Relaxed structures from a DFT study of the aqueous cleavage of the Si-N bond of SiF3-N(SiH3)2 (a cluster model of silicon nitride) by H3PO4 with H3O⁺; 3 further explicit waters, its parts already together

They can include metastable forms and fragments. Learned potentials proposed many of the starting structures.

The reactants' complex (3 F, 18 H, 1 N, 8 O, 1 P and 3 Si atoms, charge +1, singlet), relaxed in B3LYP-D4 in a continuum of water:
34
pbc="F F F"
F 0.817 3.362 -2.035
Si 0.606 1.92 -1.363
F 1.052 2.136 0.146
F -0.985 1.786 -1.408
N 1.5 0.796 -2.234
Si 2.482 -0.496 -1.53
Si 1.544 0.877 -4.003
O -1.301 -1.714 -1.74
P -1.078 -1.375 -0.218
O -2.478 -0.873 0.241
O -0.832 -2.767 0.455
O 0.022 -0.396 0.028
O -0.921 1.677 3.184
O -2.652 1.595 1.013
O -0.024 -2.572 2.985
O 0.743 -0.085 2.453
H 3.709 -0.547 -2.368
H 1.817 -1.813 -1.635
H 2.852 -0.175 -0.14
H 0.313 1.56 -4.464
H 2.738 1.616 -4.474
H 1.591 -0.513 -4.51
H -0.552 -2.138 -2.196
H -2.553 0.102 0.524
H -0.535 -2.739 1.415
H -1.587 1.697 2.456
H -1.418 1.463 3.989
H 0.531 -0.16 1.454
H -3.564 1.886 1.177
H -2.326 2.153 0.285
H -0.74 -2.693 3.631
H 0.671 -3.199 3.247
H 0.066 0.615 2.823
H 0.494 -0.987 2.814

The products' complex (3 F, 18 H, 1 N, 8 O, 1 P and 3 Si atoms, charge +1, singlet), relaxed in B3LYP-D4 in a continuum of water:
34
pbc="F F F"
F -2.195 -1.408 1.619
Si -0.728 -0.878 2.083
F -0.547 -2.181 3.121
F -0.689 0.161 3.332
N 0.146 -1.451 -1.634
Si -1.641 -1.735 -1.934
Si 1.358 -2.547 -2.464
O -0.863 0.47 0.94
P -1.508 1.816 0.632
O -1.278 2.303 -0.748
O -3.072 1.757 0.881
O -0.907 2.779 1.756
O 1.908 2.497 2.018
O 0.932 1.23 -1.804
O 2.238 0.628 0.336
O 0.641 -1.318 1.213
H -2.341 -0.498 -1.556
H -1.747 -2.036 -3.375
H -1.998 -2.892 -1.095
H 1.31 -2.184 -3.892
H 2.659 -2.26 -1.835
H 0.889 -3.924 -2.215
H 1.69 -0.139 0.678
H 2.129 1.396 1.029
H -3.358 1.522 1.782
H 2.16 2.22 2.913
H -1.184 3.71 1.689
H 0.325 -1.491 -0.605
H 0.122 1.73 -1.511
H 1.324 1.712 -2.547
H 0.94 2.648 2.052
H 1.79 0.927 -0.534
H 1.098 -2.11 1.54
H 0.394 -0.454 -1.867

An intermediate (3 F, 18 H, 1 N, 8 O, 1 P and 3 Si atoms, charge +1, singlet), relaxed in B3LYP-D4 in a continuum of water:
34
pbc="F F F"
F 0.14 -1.859 -2.931
Si 0.151 -0.835 -1.597
F 0.319 0.456 -2.582
F -1.406 -1.282 -1.258
N 1.48 -1.626 -0.839
Si 2.519 -2.653 -1.81
Si 1.763 -1.489 0.884
O -1.34 2.448 -0.654
P -0.13 1.805 0.081
O -0.267 1.996 1.619
O 1.065 2.641 -0.399
O 0.005 0.315 -0.193
O -3.774 1.752 0.061
O -2.951 -0.582 0.805
O -1.503 0.038 2.86
O 3.331 1.647 -0.85
H 1.922 -3.98 -2.101
H 2.883 -1.99 -3.084
H 3.767 -2.873 -1.04
H 0.516 -1.687 1.658
H 2.697 -2.581 1.254
H 2.388 -0.205 1.284
H -2.27 2.195 -0.362
H -0.735 1.264 2.132
H 1.994 2.19 -0.557
H -4.414 1.77 -0.671
H -4.161 2.294 0.77
H -3.348 0.313 0.519
H -2.345 -0.87 0.076
H -2.383 -0.401 1.633
H -0.887 -0.662 3.142
H -2.017 0.28 3.649
H 3.725 1.282 -0.04
H 3.267 0.892 -1.459

An intermediate (3 F, 18 H, 1 N, 8 O, 1 P and 3 Si atoms, charge +1, singlet), relaxed in B3LYP-D4 in a continuum of water:
34
pbc="F F F"
F 2.263 -1.401 -0.898
Si 0.916 -1.265 0.077
F 1.835 -0.696 1.29
F 0.603 -2.85 -0.074
N -0.602 -1.159 1.3
Si -0.224 -1.677 3.005
Si -2.13 -1.91 0.659
O -1.029 1.574 -2.233
P 0.254 0.825 -2.097
O 1.504 1.704 -1.764
O 0.58 0.096 -3.421
O 0.119 -0.211 -0.921
O 1.45 2.669 0.668
O -0.939 1.688 1.582
O 2.8 -1.142 -3.592
O -2.555 2.044 -0.326
H 0.667 -2.849 2.931
H 0.389 -0.532 3.7
H -1.516 -2.039 3.627
H -2.142 -3.308 1.133
H -3.248 -1.139 1.24
H -2.127 -1.832 -0.812
H -0.073 2.094 1.323
H 1.512 2.12 -0.841
H 1.481 -0.399 -3.52
H -0.781 -0.132 1.38
H 1.531 3.636 0.717
H 2.192 2.323 1.192
H -1.167 2.047 2.453
H -1.952 1.914 0.511
H 2.853 -1.482 -2.679
H 2.751 -1.927 -4.161
H -1.943 1.827 -1.156
H -3.274 1.387 -0.291
